Relaxed structures from a DFT study of these cases:
- the reaction Co(PEt3)* + PEt3(g) → Co(PEt3)2* at a top Co atom (originally bonded to 5 Cl) on CoCl2(10-14)
- the reaction Co(PEt3)2* + 2 Cl* → Co vacancy + CoCl2(PEt3)2(g) at a top Co atom (originally bonded to 5 Cl) on CoCl2(10-14)
- the reaction Co* + 2 Cl* → Co vacancy + CoCl2(g) at a top Co atom (originally bonded to 5 Cl) on CoCl2(10-14)
- the reaction Co* + 2 Cl* + 2 PEt3(g) → Co vacancy + CoCl2(PEt3)2(g) at a top Co atom (originally bonded to 5 Cl) on CoCl2(10-14)
- the etch reaction CoCl2(s) + 2 PEt3(g) → CoCl2(PEt3)2(g) of bulk CoCl2 (R-3m)
- a top Co atom (originally bonded to 5 Cl) carrying 1 PEt3 on CoCl2(10-14)
- a top Co atom (originally bonded to 5 Cl) carrying 2 PEt3 on CoCl2(10-14)

They can include metastable forms and reference structures, such as a clean host or a free molecule. Learned potentials proposed many of the starting structures, and made any amorphous part.

A slab (C12Cl48Co24H30P2, net moment 72 μB), relaxed in r2SCAN+rVV10 with the first 18 atoms held:
116
Lattice="12.6963 0 0 4.9352 11.6979 0 0 0 27.5" pbc="T T F"
Cl 12.586 0.162 6.004
Cl 2.826 2.115 6
Cl 5.766 4.064 6.002
Cl 8.706 6.013 6.003
Cl 11.646 7.96 6.004
Cl 14.584 9.909 6.005
Cl 7.898 0.851 6.411
Cl 10.836 2.801 6.411
Cl 13.774 4.753 6.413
Cl 4.016 6.702 6.414
Cl 6.955 8.65 6.414
Cl 9.894 10.598 6.411
Co 10.335 0.365 6.519
Co 13.272 2.317 6.518
Co 3.514 4.268 6.518
Co 6.454 6.216 6.52
Co 9.395 8.165 6.52
Co 12.332 10.114 6.519
Co 7.807 0.991 8.81
Cl 5.419 1.409 8.836
Co 10.735 2.964 8.811
Cl 8.345 3.351 8.839
Co 13.665 4.936 8.846
Co 6.826 8.809 8.826
Co 9.811 10.742 8.8
Cl 7.419 11.16 8.847
Cl 10.201 0.573 8.854
Cl 13.134 2.538 8.852
Cl 3.368 4.491 8.859
Cl 11.285 5.32 8.894
Cl 6.302 6.437 8.858
Co 3.889 6.882 8.861
Cl 14.217 7.267 8.946
Cl 9.248 8.375 8.859
Cl 4.456 9.216 8.909
Cl 12.206 10.311 8.855
Cl 10.643 3.025 11.248
Cl 5.857 3.9 11.214
Cl 9.785 10.867 11.23
Cl 0.062 0.063 11.31
Cl 7.714 1.11 11.261
Co 5.348 1.535 11.254
Cl 2.942 1.926 11.272
Co 8.266 3.46 11.259
Cl 13.588 5 11.295
Co 11.209 5.392 11.34
Cl 8.796 5.814 11.259
Cl 3.86 6.981 11.329
Cl 6.762 8.942 11.279
Co 7.412 11.235 11.252
Co 14.144 7.429 11.45
Co 4.31 9.36 11.4
Cl 14.709 9.729 11.357
Cl 11.724 7.718 11.549
H 12.276 10.309 13.013
Co 5.706 4.198 13.524
Co 2.878 2.189 13.595
Co 8.674 6.033 13.584
Co 5.382 11.686 13.56
Cl 5.245 1.776 13.733
Cl 8.097 3.604 13.684
Cl 7.627 11.348 13.727
Cl 11.004 5.256 13.788
Cl 14.008 7.413 13.844
Cl 4.395 9.705 13.85
Cl 3.428 4.395 13.959
Cl 9.404 8.139 14.031
Cl 6.42 6.297 14.113
Co 11.708 7.496 14.096
H 14.41 10.207 14.136
C 12.271 10.499 14.087
H 8.986 0.19 14.292
H 11.54 11.28 14.292
Cl 13.353 2.11 14.356
H 11.892 9.61 14.61
C 13.662 10.863 14.583
H 3.661 7.263 15.51
H 7.565 1.608 15.569
H 14.223 5.36 15.944
H 16.182 10.99 16.211
H 10.43 0.844 16.278
Cl 11.7 7.577 16.428
H 5.702 8.34 16.369
P 13.833 10.688 16.395
C 3.961 7.079 16.545
H 4.494 6.124 16.557
C 7.623 1.519 16.654
C 15.41 11.552 16.745
H 11.576 11.287 16.84
H 2.108 3.159 16.931
H 3.573 4.128 16.863
H 8.532 2.026 16.982
C 14.423 5.278 17.017
C 7.591 0.065 17.104
H 6.774 2.063 17.074
C 4.865 8.197 17.054
H 4.325 9.143 17.124
C 2.588 4.057 17.325
Co 13.526 8.603 17.378
H 13.444 5.198 17.498
P 15.119 6.9 17.519
H 5.272 7.969 18.04
H 12.608 11.666 18.189
C 15.735 11.655 18.231
H 11.773 0.429 18.376
H 2.727 3.916 18.397
H 15.755 10.673 18.704
H 10.056 0.553 18.762
H 3.891 5.971 19.184
C 3.021 6.635 19.234
Cl 13.052 9.192 19.433
H 3.376 7.604 19.594
H 14.296 5.106 19.868
C 14.656 6.085 20.184
H 13.805 6.761 20.248
H 15.075 5.976 21.186

A slab (C12Cl48Co24H30P2, net moment 72 μB), relaxed in r2SCAN+rVV10 with the first 18 atoms held:
116
Lattice="12.6963 0 0 4.9352 11.6979 0 0 0 27.5" pbc="T T F"
Cl 12.586 0.162 6.004
Cl 2.826 2.115 6
Cl 5.766 4.064 6.002
Cl 8.706 6.013 6.003
Cl 11.646 7.96 6.004
Cl 14.584 9.909 6.005
Cl 7.898 0.851 6.411
Cl 10.836 2.801 6.411
Cl 13.774 4.753 6.413
Cl 4.016 6.702 6.414
Cl 6.955 8.65 6.414
Cl 9.894 10.598 6.411
Co 10.335 0.365 6.519
Co 13.272 2.317 6.518
Co 3.514 4.268 6.518
Co 6.454 6.216 6.52
Co 9.395 8.165 6.52
Co 12.332 10.114 6.519
Co 7.805 0.992 8.815
Cl 5.416 1.415 8.85
Co 10.734 2.958 8.813
Co 13.665 4.929 8.83
Co 6.836 8.816 8.826
Co 9.796 10.751 8.812
Cl 10.201 0.572 8.856
Cl 13.131 2.535 8.853
Cl 8.345 3.359 8.856
Cl 3.371 4.476 8.856
Cl 11.274 5.318 8.886
Cl 6.317 6.427 8.856
Co 3.909 6.86 8.859
Cl 14.233 7.263 8.926
Cl 9.253 8.377 8.854
Cl 4.46 9.199 8.915
Cl 12.198 10.316 8.856
Cl 7.413 11.17 8.871
Cl 0.049 0.038 11.317
Cl 7.73 1.103 11.255
Co 5.352 1.519 11.264
Cl 2.958 1.971 11.302
Cl 10.653 3.039 11.259
Co 8.276 3.45 11.273
Cl 5.876 3.907 11.291
Cl 13.579 5.002 11.268
Co 11.211 5.393 11.325
Cl 8.793 5.829 11.32
Cl 3.872 6.924 11.316
Cl 6.801 8.925 11.257
Cl 9.75 10.864 11.252
Co 7.369 11.26 11.308
Co 14.17 7.405 11.403
Cl 11.702 7.773 11.394
Co 4.355 9.32 11.386
Cl 14.737 9.677 11.433
Co 12.549 0.08 13.626
Co 2.773 2.082 13.631
Co 5.723 4.065 13.616
Cl 5.273 1.654 13.686
Cl 8.172 3.568 13.706
Co 8.708 6.004 13.65
Co 11.698 7.861 13.732
Cl 7.382 11.41 13.738
Cl 11.068 5.411 13.771
Cl 13.949 7.266 13.79
Cl 4.597 9.488 13.778
Cl 10.294 0.365 14.223
Cl 13.239 2.207 14.288
Cl 3.491 4.208 14.281
Cl 6.456 6.171 14.268
Cl 9.431 8.099 14.295
Cl 12.211 9.963 14.683
H 3.303 7.089 15.332
H 7.732 1.688 15.384
Co 14.233 10.513 15.559
H 4.668 8.002 15.893
H 6.489 0.661 16.014
C 3.751 7.518 16.229
C 7.268 1.364 16.318
H 11.057 2.006 16.309
H 9.652 3.048 16.335
H 5.891 3.01 16.468
H 12.54 7.664 16.532
H 13.689 6.342 16.642
H 5.398 10.168 16.67
H 16.912 11.47 16.723
H 4.814 5.766 16.835
P 15.354 8.872 16.81
C 10.367 2.525 16.971
C 6.68 2.55 17.07
P 8.521 0.36 17.177
C 13.177 7.109 17.223
H 7.428 3.318 17.273
C 4.061 6.435 17.256
C 4.722 10.715 17.33
H 10.933 3.275 17.527
H 3.186 5.829 17.494
H 11.64 9.715 17.655
H 10.593 11.109 17.83
C 9.676 1.571 17.941
C 14.155 8.042 17.93
H 6.225 2.255 18.019
H 12.531 6.614 17.95
C 16.415 9.784 18.006
H 5.33 11.236 18.072
H 4.464 6.84 18.187
C 11.376 10.534 18.326
H 10.414 0.999 18.512
H 13.615 8.83 18.46
H 4.228 9.053 18.64
H 9.083 2.13 18.673
H 14.737 7.499 18.682
H 15.741 10.35 18.658
C 12.58 11.411 18.658
H 10.95 10.107 19.236
H 7.341 0.571 19.267
H 13.316 10.861 19.252

A molecule (C12Cl2CoH30P2, net moment 3 μB), relaxed in r2SCAN+rVV10:
47
C12Cl2CoH30P2
Co 0.04 0.091 -1.407
Cl 0.151 2.088 -2.328
Cl -0.009 -1.774 -2.577
P 1.985 -0.079 -0.205
C 1.988 -1.202 1.249
C 3.278 -1.273 2.061
C 3.326 -0.729 -1.269
C 3.464 0.041 -2.58
C 2.638 1.516 0.412
C 1.712 2.176 1.428
H 1.149 -0.9 1.883
H 1.722 -2.187 0.853
H 3.535 -0.303 2.49
H 3.171 -1.979 2.886
H 4.12 -1.604 1.452
H 4.267 -0.724 -0.709
H 3.064 -1.771 -1.474
H 4.259 -0.393 -3.189
H 3.709 1.091 -2.411
H 2.538 0.004 -3.153
H 3.641 1.365 0.821
H 2.732 2.154 -0.47
H 1.575 1.555 2.316
H 2.116 3.135 1.753
H 0.732 2.359 0.984
P -1.972 0.113 -0.308
C -2.064 1.039 1.276
C -3.401 1.015 2.01
C -3.252 0.9 -1.357
C -3.31 0.305 -2.762
C -2.651 -1.547 0.059
C -1.775 -2.339 1.022
H -1.266 0.651 1.914
H -1.774 2.065 1.027
H -3.684 0 2.293
H -3.344 1.607 2.925
H -4.204 1.429 1.4
H -4.223 0.825 -0.858
H -2.982 1.958 -1.411
H -4.067 0.818 -3.356
H -3.562 -0.757 -2.743
H -2.351 0.41 -3.269
H -3.674 -1.447 0.434
H -2.699 -2.062 -0.904
H -1.681 -1.841 1.99
H -2.194 -3.33 1.2
H -0.775 -2.468 0.605

A molecule (C12Cl2CoH30P2, net moment 3 μB), relaxed in r2SCAN+rVV10:
47
C12Cl2CoH30P2
Co -0.4 1.072 -0.307
Cl -2.011 2.157 0.74
Cl 0.889 2.102 -1.76
P 1.002 0.533 1.446
C 0.119 0.296 3.036
C 0.981 0.232 4.292
C 2.177 -0.876 1.368
C 2.946 -0.931 0.052
C 2.114 1.965 1.723
C 1.368 3.258 2.033
H -0.608 1.109 3.089
H -0.472 -0.619 2.921
H 1.547 1.153 4.435
H 0.353 0.094 5.174
H 1.689 -0.597 4.261
H 2.865 -0.802 2.216
H 1.593 -1.79 1.509
H 3.628 -1.783 0.038
H 3.534 -0.028 -0.109
H 2.263 -1.026 -0.792
H 2.822 1.71 2.519
H 2.683 2.079 0.797
H 0.777 3.176 2.947
H 2.075 4.078 2.163
H 0.686 3.52 1.224
P -1.549 -0.465 -1.594
C -0.832 -0.78 -3.252
C 0.518 -1.486 -3.239
C -1.953 -2.134 -0.928
C -0.882 -2.718 -0.012
C -3.211 0.196 -1.999
C -3.168 1.513 -2.768
H -1.571 -1.343 -3.833
H -0.723 0.203 -3.715
H 0.463 -2.469 -2.769
H 0.88 -1.629 -4.258
H 1.254 -0.882 -2.709
H -2.892 -2.024 -0.377
H -2.159 -2.799 -1.773
H 0.087 -2.786 -0.508
H -0.755 -2.088 0.87
H -1.16 -3.719 0.324
H -3.762 -0.572 -2.554
H -3.711 0.342 -1.039
H -2.729 1.39 -3.758
H -2.588 2.26 -2.226
H -4.178 1.904 -2.899

A molecule (C12Cl2CoH30P2, net moment 1 μB), relaxed in r2SCAN+rVV10:
47
C12Cl2CoH30P2
Co 0.047 -0.18 -0.047
Cl 0.494 0.275 -2.139
Cl 0.019 -0.831 2.036
P 0.87 1.771 0.661
C -0.111 2.561 1.996
C 0.415 3.89 2.527
C 2.54 1.556 1.386
C 3.493 0.838 0.434
C 1.106 3.108 -0.568
C -0.209 3.646 -1.121
H -1.127 2.673 1.606
H -0.175 1.812 2.787
H 0.461 4.653 1.749
H -0.24 4.266 3.316
H 1.412 3.787 2.955
H 2.937 2.535 1.67
H 2.399 0.972 2.298
H 4.471 0.705 0.898
H 3.633 1.394 -0.494
H 3.104 -0.146 0.167
H 1.697 3.904 -0.104
H 1.702 2.682 -1.377
H -0.809 4.125 -0.345
H -0.023 4.388 -1.899
H -0.798 2.841 -1.562
P -0.782 -2.122 -0.765
C -1.557 -3.258 0.447
C -2.881 -2.763 1.021
C -2.017 -1.985 -2.12
C -2.989 -0.817 -1.966
C 0.517 -3.176 -1.516
C 1.609 -3.567 -0.526
H -1.684 -4.228 -0.046
H -0.831 -3.385 1.252
H -3.662 -2.734 0.261
H -3.22 -3.427 1.817
H -2.771 -1.764 1.444
H -1.441 -1.863 -3.039
H -2.547 -2.941 -2.188
H -3.55 -0.869 -1.033
H -2.444 0.127 -1.979
H -3.706 -0.806 -2.789
H 0.037 -4.06 -1.949
H 0.934 -2.588 -2.337
H 1.223 -4.197 0.276
H 2.049 -2.682 -0.063
H 2.404 -4.12 -1.03

A molecule (C12Cl2CoH30P2, net moment 1 μB), relaxed in r2SCAN+rVV10:
47
C12Cl2CoH30P2
Co -0.062 -0.157 0.012
Cl -1.506 0.891 -1.247
Cl 0.909 -1.29 1.613
P 0.293 1.734 1.136
C -1.105 1.962 2.299
C -1.063 3.148 3.257
C 1.828 1.798 2.155
C 2.383 3.173 2.515
C 0.335 3.269 0.14
C 1.373 3.19 -0.976
H -1.173 1.021 2.854
H -1.99 2.004 1.658
H -1.99 3.201 3.831
H -0.243 3.056 3.97
H -0.95 4.095 2.729
H 1.61 1.211 3.05
H 2.577 1.215 1.614
H 1.658 3.793 3.041
H 3.255 3.062 3.163
H 2.705 3.722 1.629
H 0.523 4.122 0.796
H -0.664 3.383 -0.284
H 1.123 2.385 -1.667
H 2.376 3 -0.587
H 1.407 4.124 -1.54
P -0.398 -2.09 -1.052
C 1.115 -3.107 -1.265
C 0.932 -4.453 -1.957
C -1.541 -3.17 -0.109
C -2.78 -2.418 0.371
C -1.141 -2.04 -2.726
C -0.242 -1.359 -3.753
H 1.836 -2.487 -1.805
H 1.518 -3.228 -0.257
H 0.578 -4.341 -2.982
H 1.881 -4.99 -1.995
H 0.22 -5.086 -1.424
H -1.818 -4.025 -0.731
H -0.971 -3.546 0.744
H -3.457 -3.09 0.9
H -3.328 -1.968 -0.458
H -2.497 -1.612 1.05
H -1.382 -3.064 -3.026
H -2.08 -1.492 -2.63
H 0.693 -1.904 -3.895
H -0.742 -1.302 -4.722
H -0.004 -0.343 -3.439
